Relaxed surfaces of Nb36O37 (Cmmm)

Miller indices refer to the conventional cell with roughly a = 11.9 Å, b = 8.4 Å, c = 17.9 Å. A slab's termination, or an adsorbate's site, needn't be the most stable one. Unless it was free, the lattice is the bulk crystal's, which may come from another functional.

A (001) slab (36 Nb and 37 O atoms), relaxed in r2SCAN with the first 36 atoms held:
73
Lattice="7.323 0 0 -2.4584 6.898 0 0 0 31.2108" pbc="T T F"
O 2.445 0.858 11.891
Nb 6.106 0.858 11.87
O -0.013 2.591 11.891
Nb 3.638 2.599 11.919
Nb 1.227 4.299 11.919
O 4.877 4.307 11.891
Nb -1.242 6.04 11.87
O 2.419 6.04 11.891
Nb 1.223 1.734 13.372
O 4.883 1.72 13.374
O -0.019 5.178 13.374
Nb 3.642 5.164 13.372
O 2.436 0.863 14.867
Nb 6.094 0.867 14.878
O -0.005 2.585 14.867
Nb 3.654 2.588 14.854
Nb 1.211 4.31 14.854
O 4.87 4.314 14.867
Nb -1.23 6.031 14.878
O 2.428 6.035 14.867
O 0 0 16.354
Nb 3.661 0 16.354
Nb -1.229 3.449 16.354
O 2.432 3.449 16.354
O 2.436 0.863 17.842
Nb 6.094 0.867 17.831
O -0.005 2.585 17.842
O 4.87 4.314 17.842
Nb -1.23 6.031 17.831
O 2.428 6.035 17.842
Nb 3.654 2.588 17.854
Nb 1.211 4.31 17.854
Nb 1.223 1.734 19.337
O 4.883 1.72 19.335
O -0.019 5.178 19.335
Nb 3.642 5.164 19.337
O 0 0 6.203
Nb 0.869 1.233 7.458
Nb 3.995 5.665 7.458
O 4.86 1.737 7.626
O 0.004 5.161 7.626
Nb 3.668 2.577 8.806
Nb 1.196 4.321 8.806
O 2.423 0.861 8.858
O -0.002 2.572 8.858
O 4.867 4.326 8.858
O 2.441 6.037 8.858
Nb 6.074 0.881 8.985
Nb -1.209 6.017 8.985
Nb 3.661 0 10.371
Nb -1.229 3.449 10.371
O 2.432 3.449 10.406
O 0 0 10.478
O 2.447 0.857 20.816
O -0.014 2.592 20.816
O 4.879 4.306 20.816
O 2.418 6.041 20.816
Nb 6.07 0.884 20.858
Nb 3.687 2.564 20.854
Nb 1.177 4.334 20.854
Nb -1.205 6.014 20.858
O 0 0 22.279
O 2.432 3.449 22.275
Nb 3.661 0 22.405
Nb -1.229 3.449 22.405
Nb 6.127 0.843 23.691
Nb 3.627 2.606 23.691
Nb 1.237 4.292 23.691
Nb -1.263 6.055 23.691
O 2.453 0.852 23.831
O -0.021 2.597 23.831
O 4.886 4.301 23.831
O 2.412 6.046 23.831

A (110) slab (72 Nb and 74 O atoms), relaxed in r2SCAN with the first 55 atoms held:
146
Lattice="7.323 0 0 0 17.9287 0 0 0 27.8052" pbc="T T F"
Nb 6.2 1.635 11.633
Nb 6.2 16.293 11.633
O 2.443 1.509 11.708
O 2.419 4.501 11.717
Nb 6.081 4.48 11.717
O 2.428 7.477 11.712
Nb 6.093 7.488 11.709
Nb 6.093 10.441 11.709
O 2.428 10.452 11.712
O 2.419 13.428 11.717
Nb 6.081 13.449 11.717
O 2.443 16.42 11.708
O 4.865 0 12.575
Nb 1.203 2.991 12.575
O 4.865 2.99 12.575
Nb 1.203 8.964 12.575
O 4.865 8.964 12.575
Nb 1.203 14.937 12.575
O 4.865 14.938 12.575
O 7.287 1.509 13.442
Nb 3.648 4.48 13.433
O 7.31 4.501 13.433
Nb 3.636 7.488 13.442
O 7.301 7.477 13.438
Nb 3.636 10.441 13.442
O 7.301 10.452 13.438
Nb 3.648 13.449 13.433
O 7.31 13.428 13.433
O 7.287 16.42 13.442
Nb 3.529 1.635 13.517
Nb 3.529 16.293 13.517
O 2.436 0 14.288
O 2.425 5.984 14.296
Nb 6.087 5.982 14.309
O 2.425 11.945 14.296
Nb 6.087 11.947 14.309
Nb 6.201 0 14.47
O 4.868 1.509 15.148
O 4.868 16.42 15.148
Nb 1.2 1.498 15.159
Nb 1.179 4.529 15.174
O 4.852 4.501 15.166
Nb 1.195 7.464 15.163
O 4.859 7.477 15.16
Nb 1.195 10.464 15.163
O 4.859 10.452 15.16
Nb 1.179 13.399 15.174
O 4.852 13.428 15.166
Nb 1.2 16.431 15.159
Nb 3.635 2.991 16.024
O 7.297 3.008 16.024
Nb 3.635 8.964 16.024
O 7.297 8.964 16.024
Nb 3.635 14.937 16.024
O 7.297 14.921 16.024
O 2.988 0 7.065
O 3.008 5.978 7.071
O 3.008 11.951 7.071
Nb 0.972 0 7.652
Nb 0.989 5.978 7.665
Nb 0.989 11.95 7.665
O 7.274 1.564 8.215
O 7.261 4.437 8.224
O 7.26 7.524 8.229
O 7.26 10.404 8.229
O 7.261 13.491 8.224
O 7.274 16.365 8.215
Nb 3.546 1.476 8.395
Nb 3.554 4.508 8.418
Nb 3.565 7.451 8.407
Nb 3.565 10.478 8.407
Nb 3.554 13.421 8.418
Nb 3.546 16.453 8.395
O 2.404 2.991 9.147
O 2.413 8.964 9.138
O 2.404 14.938 9.147
Nb 6.114 2.98 9.159
Nb 6.116 8.964 9.156
Nb 6.114 14.949 9.159
Nb 1.224 4.565 9.946
Nb 1.224 13.363 9.946
Nb 1.227 1.43 9.958
O 4.901 1.505 9.991
O 4.911 4.484 9.98
Nb 1.233 7.412 9.952
O 4.902 7.486 9.993
O 4.902 10.443 9.993
Nb 1.233 10.517 9.952
O 4.911 13.445 9.98
O 4.901 16.424 9.991
Nb 1.227 16.499 9.958
Nb 3.568 0 10.635
Nb 3.622 5.984 10.744
Nb 3.622 11.944 10.744
O 0.003 0 10.928
O -0.001 5.986 10.915
O -0.001 11.943 10.915
O 2.414 1.501 16.878
Nb 6.065 1.504 16.876
O 2.43 4.49 16.854
Nb 6.079 4.496 16.881
O 2.428 7.48 16.856
Nb 6.062 7.483 16.883
O 2.428 10.449 16.856
Nb 6.062 10.446 16.883
O 2.43 13.438 16.854
Nb 6.079 13.433 16.881
O 2.414 16.428 16.878
Nb 6.065 16.425 16.876
O 4.861 5.987 17.747
O 4.861 11.941 17.747
Nb 1.263 0 17.823
O 4.867 0 17.764
Nb 1.279 5.983 17.772
Nb 1.279 11.946 17.772
O 0.014 1.526 18.544
O 7.311 7.462 18.539
O 7.311 10.466 18.539
O 0.014 16.403 18.544
O 7.315 4.511 18.552
O 7.315 13.418 18.552
Nb 3.641 1.474 18.701
Nb 3.661 4.508 18.684
Nb 3.66 7.462 18.703
Nb 3.66 10.466 18.703
Nb 3.661 13.421 18.684
Nb 3.641 16.455 18.701
Nb 6.096 8.964 19.541
Nb 6.119 2.992 19.556
Nb 6.119 14.937 19.556
O 2.531 3.003 19.691
O 2.531 14.926 19.691
O 2.562 8.964 19.767
O 4.933 1.595 20.122
O 4.932 4.401 20.124
Nb 1.231 4.545 20.12
Nb 1.208 7.449 20.124
O 4.941 7.545 20.138
O 4.941 10.383 20.138
Nb 1.208 10.48 20.124
Nb 1.231 13.384 20.12
O 4.932 13.528 20.124
O 4.933 16.334 20.122
Nb 1.226 1.472 20.184
Nb 1.226 16.457 20.184
O 0.983 0 21.401

A (201) slab (72 Nb and 74 O atoms), relaxed in r2SCAN with the first 73 atoms held:
146
Lattice="8.4408 0 0 -4.2204 18.9011 0 0 0 27.0851" pbc="T T F"
Nb 0 1.935 11.174
O 2.11 1.898 11.192
Nb 4.22 1.883 11.171
O 6.331 1.898 11.192
O 0 6.608 11.179
O 4.22 6.608 11.179
O -2.11 11.318 11.166
Nb 0 11.282 11.184
O 2.11 11.318 11.166
Nb 4.22 11.334 11.187
O 0 16.065 11.16
O 4.22 16.052 11.198
Nb 4.22 14.078 11.949
Nb 0 4.712 12.121
O 2.111 4.724 12.125
Nb 4.22 4.731 12.137
O 6.33 4.724 12.125
Nb -2.099 9.437 12.123
Nb 2.099 9.437 12.123
O -2.116 14.149 12.136
O 2.116 14.149 12.136
Nb 0 14.166 12.119
Nb -2.11 18.896 12.126
Nb 2.11 18.896 12.126
Nb 4.22 17.18 12.984
O 0 2.831 13.08
O 4.22 2.836 13.067
O 2.111 7.547 13.067
Nb 4.22 7.533 13.073
O 6.33 7.547 13.067
Nb 0 7.558 13.071
O 0 12.258 13.065
O 4.22 12.275 13.07
O -2.116 17.011 13.091
Nb 0 17.007 13.068
O 2.116 17.011 13.091
Nb 0 0.931 14.023
O 2.11 0.956 14.016
O 6.331 0.956 14.016
Nb 2.11 5.661 14.017
Nb 6.331 5.661 14.017
Nb 0 10.348 13.982
O -2.11 10.366 14.018
O 2.11 10.366 14.018
Nb 4.22 10.391 14.011
Nb -1.902 15.111 14.017
Nb 1.902 15.111 14.017
O 4.22 15.111 14.017
Nb 4.22 0.974 14.052
O -2.116 13.212 14.943
O 2.116 13.212 14.943
Nb 0 3.789 14.961
O 2.109 3.775 14.967
Nb 4.22 3.764 14.963
O 6.332 3.775 14.967
O 0 8.486 14.967
O 4.22 8.49 14.954
Nb 4.22 13.043 15.05
Nb 0 13.215 14.966
O 4.22 17.948 14.964
O 0 17.964 14.969
Nb 2.122 1.885 15.911
Nb 6.319 1.885 15.911
Nb 0 6.59 15.897
O 2.109 6.598 15.909
Nb 4.22 6.609 15.913
O 6.332 6.598 15.909
Nb -2.11 11.327 15.908
Nb 2.11 11.327 15.908
O -2.116 16.074 15.898
Nb 0 16.057 15.915
O 2.116 16.074 15.898
Nb 4.22 16.145 16.085
O -0.001 17.428 7.138
O 0 4.598 7.563
Nb -1.463 16.909 8.32
Nb 1.461 16.909 8.32
O 2.146 2.767 8.36
O 6.295 2.767 8.359
Nb 4.22 2.658 8.532
Nb 0 2.833 8.463
Nb 2.319 7.457 8.493
Nb 6.122 7.457 8.493
O -2.14 14.931 8.999
O 2.139 14.932 8.999
Nb 0 5.623 9.184
O 2.131 5.611 9.247
O 6.309 5.611 9.247
O 0 0.931 9.339
O 4.22 0.887 9.353
Nb 4.22 5.712 9.4
Nb 0 15.044 9.397
Nb 4.22 15.079 9.413
O 0 10.287 9.481
O 4.22 10.334 9.488
Nb 4.22 8.54 10.143
O -2.118 17.963 10.122
O 2.118 17.963 10.122
Nb 2.111 3.709 10.161
Nb 6.33 3.709 10.161
Nb 0 8.497 10.158
O 2.116 8.475 10.228
O 6.325 8.475 10.228
Nb 4.22 18.022 10.231
Nb -2.18 13.258 10.327
Nb 2.18 13.258 10.327
Nb 0 17.954 10.275
Nb 0 0.001 16.791
O 0 4.717 16.825
O 4.22 4.706 16.826
O 2.107 9.397 16.79
O 6.334 9.397 16.79
O 2.099 0.003 16.921
O 6.342 0.003 16.92
Nb 4.22 0.079 16.92
Nb 0 9.408 16.878
Nb 4.221 9.409 16.864
O 0 14.16 16.873
O 4.221 14.179 16.853
Nb 0.001 2.821 17.69
Nb 0 12.244 17.748
Nb 4.221 12.26 17.72
Nb -2.121 16.959 17.693
Nb 2.121 16.96 17.693
Nb 4.221 2.735 17.766
O 2.07 2.784 17.758
O 6.372 2.784 17.758
O -2.115 12.233 17.751
O 2.115 12.233 17.751
Nb 2.115 7.551 17.93
Nb 6.326 7.551 17.931
O 4.22 1.022 18.624
Nb 0 5.699 18.567
Nb 4.221 5.685 18.554
Nb 0 15.166 18.594
Nb 4.221 15.2 18.607
O 0 10.464 18.723
O 4.221 10.457 18.691
O 2.112 5.69 18.771
O 6.33 5.69 18.771
O -2.109 15.394 18.992
O 2.109 15.394 18.991
Nb 0 8.704 19.515
Nb 4.22 8.714 19.514
O 2.11 8.577 19.717
O 6.331 8.577 19.717

A (111) slab (72 Nb and 74 O atoms), relaxed in r2SCAN with the first 54 atoms held:
146
Lattice="7.323 0 0 2.4584 19.2099 0 0 0 27.3976" pbc="T T F"
O 2.406 3.412 11.424
Nb 6.068 3.412 11.424
Nb 1.177 1.723 11.703
O 4.843 1.714 11.695
O 2.403 11.295 11.701
Nb 6.071 11.309 11.694
Nb 3.629 0.006 11.972
O 7.29 0.013 11.96
Nb 3.623 7.906 12.234
O 7.284 7.886 12.227
O 4.852 17.526 12.24
Nb 8.502 17.55 12.258
Nb 3.635 15.809 12.499
O 7.297 15.825 12.505
Nb 1.177 4.48 12.764
O 4.843 4.491 12.764
O 2.403 14.111 12.784
Nb 6.071 14.105 12.77
Nb 8.393 12.459 12.875
O 4.835 12.394 13.045
Nb 3.742 10.591 13.177
O 2.401 1.096 13.302
Nb 6.06 1.083 13.301
O 7.307 10.682 13.292
O 2.406 8.988 13.57
Nb 6.068 8.987 13.569
Nb 1.19 7.29 13.836
O 4.851 7.27 13.828
O 2.419 16.91 13.841
Nb 6.091 16.94 13.844
Nb 3.629 5.573 14.114
O 7.29 5.576 14.1
O 2.401 3.873 14.371
Nb 6.06 3.883 14.378
O 7.307 13.498 14.376
Nb 3.742 13.644 14.352
Nb 1.177 2.174 14.643
O 4.839 2.174 14.643
O 2.406 11.779 14.643
Nb 3.617 0.465 14.909
O 7.276 0.475 14.916
Nb 8.393 9.914 14.935
O 4.828 10.06 14.911
O 4.846 17.981 15.186
Nb 8.506 17.985 15.173
O 2.393 6.648 15.446
Nb 6.044 6.618 15.443
Nb 3.623 16.268 15.451
O 7.284 16.288 15.459
O 2.406 14.57 15.717
Nb 6.068 14.571 15.718
Nb 3.617 3.265 15.986
O 7.276 3.252 15.985
O 4.828 12.876 15.994
O 7.194 9.342 7.351
O 4.459 14.317 7.381
O 2.46 0.223 7.56
Nb 6.126 0.404 7.606
O 2.256 7.977 7.557
Nb 3.403 9.615 7.624
Nb 5.86 8.065 7.818
O 4.814 6.245 7.896
O 7.283 4.669 8.138
Nb 1.238 6.293 8.103
Nb 5.818 15.625 8.116
O 2.366 16.075 8.125
Nb 3.661 4.612 8.309
O 2.484 2.946 8.477
Nb 6.234 2.994 8.506
Nb 3.888 12.758 8.513
Nb 1.304 1.287 8.705
O 7.248 12.602 8.695
O 4.883 1.252 8.872
Nb 8.36 9.071 8.945
Nb 6.099 18.744 8.935
O 2.424 18.816 9.016
O 4.718 9.112 9.074
Nb 8.51 17.087 9.247
O 4.884 17.055 9.276
Nb 3.609 15.368 9.443
Nb 6.075 5.77 9.499
O 2.441 5.743 9.591
O 7.295 15.381 9.555
O 2.434 13.627 9.728
Nb 6.115 13.653 9.887
Nb 8.507 11.945 10.003
O 7.312 2.347 10.134
Nb 3.666 2.381 10.087
O 4.837 11.92 10.096
Nb 3.509 10.247 10.312
O 7.237 10.229 10.303
O 2.365 8.52 10.645
Nb 6.053 8.469 10.58
Nb 3.657 18.169 10.598
O 7.292 18.157 10.654
Nb 1.134 6.846 10.83
O 4.834 6.788 10.911
Nb 3.662 5.074 11.137
O 7.28 5.108 11.161
Nb 8.524 14.735 11.162
O 4.821 14.755 11.209
Nb 8.384 12.986 16.119
O 7.303 11.179 16.216
Nb 3.743 11.113 16.415
O 2.444 9.451 16.473
Nb 6.065 9.514 16.548
Nb 3.603 19.021 16.532
O 7.271 19.046 16.493
O 4.881 7.758 16.732
Nb 1.26 7.729 16.866
O 4.822 15.648 17.019
O 7.254 6.044 17.075
Nb 3.618 6.063 17.127
Nb 8.473 15.583 17.063
O 2.399 4.315 17.337
Nb 6.085 4.337 17.356
O 2.405 12.263 17.534
O 4.811 2.647 17.589
Nb 6.068 12.205 17.621
Nb 1.16 2.649 17.664
O 7.278 0.91 17.845
Nb 3.61 0.921 17.935
Nb 3.688 8.812 18.135
O 7.315 8.867 18.125
O 4.823 18.414 18.136
Nb 8.473 18.459 18.195
O 7.284 16.716 18.354
Nb 3.517 16.679 18.473
Nb 1.322 5.587 18.555
Nb 5.895 15.012 18.631
O 4.921 5.365 18.702
O 2.313 15.017 18.678
Nb 8.496 13.297 18.817
Nb 6 1.897 19.022
O 2.377 1.965 19.012
Nb 3.643 11.647 19.039
O 4.879 13.315 18.984
O 7.301 11.679 19.255
Nb 6.192 9.941 19.381
Nb 5.985 17.625 19.531
Nb 1.384 8.432 19.568
O 2.611 9.98 19.601
O 2.357 17.755 19.568
Nb 3.891 6.673 19.763
O 4.975 8.323 19.81
O 1.886 6.519 20.311

A (001) slab (72 Nb and 74 O atoms), relaxed in r2SCAN:
146
Lattice="8.4408 0 0 0 11.969 0 0 0 32.7087" pbc="T T F"
Nb 2.502 0 7.512
Nb 5.939 0 7.512
O 0 0 7.647
O 4.22 3.046 7.632
O 4.22 8.923 7.632
O 2.082 1.505 8.856
Nb 4.22 1.498 8.856
O 6.359 1.505 8.856
O 2.072 4.481 8.912
Nb 4.22 4.473 8.891
O 6.369 4.481 8.912
O 2.072 7.488 8.912
Nb 4.22 7.496 8.891
O 6.369 7.488 8.912
O 2.082 10.464 8.856
Nb 4.22 10.471 8.856
O 6.359 10.464 8.856
Nb 0 1.619 8.998
Nb 0 4.433 8.974
Nb 0 7.536 8.974
Nb 0 10.35 8.998
Nb 2.09 3.054 10.356
Nb 6.351 3.054 10.356
O 0 5.985 10.428
O 4.22 5.985 10.403
Nb 2.09 8.915 10.356
Nb 6.351 8.915 10.356
O 0 0 10.472
O 4.22 0 10.451
Nb 0 4.444 11.84
Nb 4.22 4.488 11.841
Nb 0 7.525 11.84
Nb 4.22 7.481 11.841
Nb 0 1.509 11.871
O 2.114 1.504 11.89
Nb 4.22 1.463 11.922
O 6.327 1.504 11.89
O 2.111 4.49 11.901
O 6.33 4.49 11.901
O 2.111 7.479 11.901
O 6.33 7.479 11.901
Nb 0 10.46 11.871
O 2.114 10.465 11.89
Nb 4.22 10.506 11.922
O 6.327 10.465 11.89
Nb 2.132 0 13.366
Nb 6.309 0 13.366
O 0 2.997 13.387
O 4.22 3.003 13.374
Nb 2.117 5.985 13.387
Nb 6.324 5.985 13.387
O 0 8.972 13.387
O 4.22 8.966 13.374
Nb 0 1.5 14.882
O 2.11 1.491 14.87
Nb 4.22 1.505 14.861
O 6.331 1.491 14.87
Nb 0 4.494 14.868
O 2.11 4.484 14.866
Nb 4.22 4.489 14.856
O 6.331 4.484 14.866
Nb 0 7.475 14.868
O 2.11 7.485 14.866
Nb 4.22 7.48 14.856
O 6.331 7.485 14.866
Nb 0 10.469 14.882
O 2.11 10.478 14.87
Nb 4.22 10.464 14.861
O 6.331 10.478 14.87
O 4.22 0 16.345
O 4.22 5.985 16.346
O 0 0 16.363
Nb 2.11 2.992 16.354
Nb 6.331 2.992 16.354
O 0 5.985 16.364
Nb 2.11 8.977 16.354
Nb 6.331 8.977 16.354
O 2.111 1.501 17.842
Nb 4.22 1.491 17.84
O 6.33 1.501 17.842
Nb 0 4.48 17.848
O 2.11 4.493 17.838
Nb 4.22 4.484 17.827
O 6.331 4.493 17.838
Nb 0 7.489 17.848
O 2.11 7.476 17.838
Nb 4.22 7.485 17.827
O 6.331 7.476 17.838
O 2.111 10.468 17.842
Nb 4.22 10.478 17.84
O 6.33 10.468 17.842
Nb 0 1.496 17.853
Nb 0 10.473 17.853
Nb 2.103 0 19.322
Nb 6.337 0 19.322
O 0 2.981 19.335
O 4.22 2.988 19.322
Nb 2.089 5.985 19.343
Nb 6.352 5.985 19.343
O 0 8.988 19.335
O 4.22 8.981 19.322
O 2.11 1.494 20.808
O 6.331 1.494 20.808
Nb 0 4.522 20.787
O 2.107 4.48 20.818
Nb 4.22 4.475 20.837
O 6.334 4.48 20.818
Nb 0 7.447 20.787
O 2.107 7.489 20.818
Nb 4.22 7.494 20.837
O 6.334 7.489 20.818
O 2.11 10.475 20.808
O 6.331 10.475 20.808
Nb 0 1.497 20.868
Nb 4.22 1.54 20.869
Nb 4.22 10.429 20.869
Nb 0 10.472 20.868
O 4.22 5.985 22.237
O 0 0 22.306
O 4.22 0 22.28
O 0 5.985 22.258
Nb 2.131 2.931 22.352
Nb 6.31 2.931 22.352
Nb 2.131 9.038 22.352
Nb 6.31 9.038 22.352
Nb 4.22 1.552 23.734
Nb 4.22 4.365 23.711
Nb 4.22 7.604 23.711
Nb 4.22 10.417 23.734
Nb 0 1.512 23.818
O 2.149 1.503 23.796
O 6.292 1.503 23.796
Nb 0 10.457 23.818
O 2.149 10.466 23.796
O 6.292 10.466 23.796
Nb 0 4.486 23.853
O 2.138 4.479 23.853
O 6.302 4.479 23.853
Nb 0 7.483 23.853
O 2.138 7.49 23.853
O 6.302 7.49 23.853
O 0 2.938 25.077
O 4.22 5.985 25.062
O 0 9.031 25.077
Nb 1.719 5.985 25.196
Nb 6.722 5.985 25.196
